Relaxed crystal structures

MnAsO4·H2O (C2/c), relaxed in r2SCAN+U:
{"group": "C2/c", "cell": {"a": 6.992, "b": 7.906, "c": 8.129, "beta": 121.19}, "sites": [["Mn", "4b", 0, 0.5, 0], ["As", "4e", 0, 0.1803, 0.25], ["O", "8f", 0.2008, 0.0591, 0.423], ["O", "8f", 0.1193, 0.2995, 0.1538], ["O", "4e", 0, 0.6433, 0.25], ["H", "8f", 0.1323, 0.7176, 0.2997]]}

Cs2MnO3 (Cmcm), relaxed in r2SCAN+U:
{"group": "Cmcm", "cell": {"a": 9.463, "b": 10.559, "c": 5.042}, "sites": [["Cs", "8g", 0.1932, 0.3549, 0.25], ["Mn", "4a", 0, 0, 0], ["O", "4c", 0, 0.8618, 0.25], ["O", "8g", 0.1341, 0.0701, 0.25]]}

CsMnO2(OH) (Cmcm), relaxed in r2SCAN+U:
{"group": "Cmcm", "cell": {"a": 6.441, "b": 10.435, "c": 5.08}, "sites": [["Mn", "4a", 0, 0, 0], ["Cs", "4c", 0, 0.6491, 0.25], ["O", "4c", 0, 0.141, 0.25], ["O", "8g", 0.1909, 0.9353, 0.25], ["H", "4c", 0, 0.2327, 0.25]]}

PbMnO3 (Pnma), relaxed in r2SCAN+U:
{"group": "Pnma", "cell": {"a": 4.943, "b": 5.663, "c": 9.395}, "sites": [["Pb", "4c", 0.2331, 0.25, 0.0787], ["Mn", "4c", 0.3862, 0.25, 0.7491], ["O", "4c", 0.132, 0.25, 0.5978], ["O", "8d", 0.1294, 0.031, 0.8322]]}

K2MnO3 (Cmcm), relaxed in r2SCAN+U:
{"group": "Cmcm", "cell": {"a": 8.445, "b": 9.608, "c": 4.944}, "sites": [["K", "8g", 0.1929, 0.3423, 0.25], ["Mn", "4a", 0, 0, 0], ["O", "4c", 0, 0.8461, 0.25], ["O", "8g", 0.1517, 0.0747, 0.25]]}

K2MnO3 (C2/c), relaxed in r2SCAN+U:
{"group": "C2/c", "cell": {"a": 7.57, "b": 10.065, "c": 5.089, "beta": 114.85}, "sites": [["K", "8f", 0.1293, 0.3379, 0.107], ["Mn", "4a", 0, 0, 0], ["O", "4e", 0, 0.8578, 0.25], ["O", "8f", 0.1846, 0.073, 0.3615]]}

K2MnO3 (P-1), relaxed in r2SCAN+U:
{"group": "P-1", "cell": {"a": 6.094, "b": 6.661, "c": 5.072, "alpha": 72.16, "beta": 101.03, "gamma": 70.12}, "sites": [["Mn", "1a", 0, 0, 0], ["Mn", "1b", 0, 0, 0.5], ["K", "2i", 0.5748, 0.7971, 0.8773], ["K", "2i", 0.7558, 0.5202, 0.5533], ["O", "2i", 0.2702, 0.8785, 0.3596], ["O", "2i", 0.8763, 0.2553, 0.1205], ["O", "2i", 0.8568, 0.8655, 0.2707]]}

Rb2MnO3 (C2/c), relaxed in r2SCAN+U:
{"group": "C2/c", "cell": {"a": 8.783, "b": 9.911, "c": 5.078, "beta": 108.72}, "sites": [["Rb", "8f", 0.1637, 0.3426, 0.1582], ["Mn", "4a", 0, 0, 0], ["O", "4e", 0, 0.8526, 0.25], ["O", "8f", 0.1519, 0.0729, 0.3311]]}
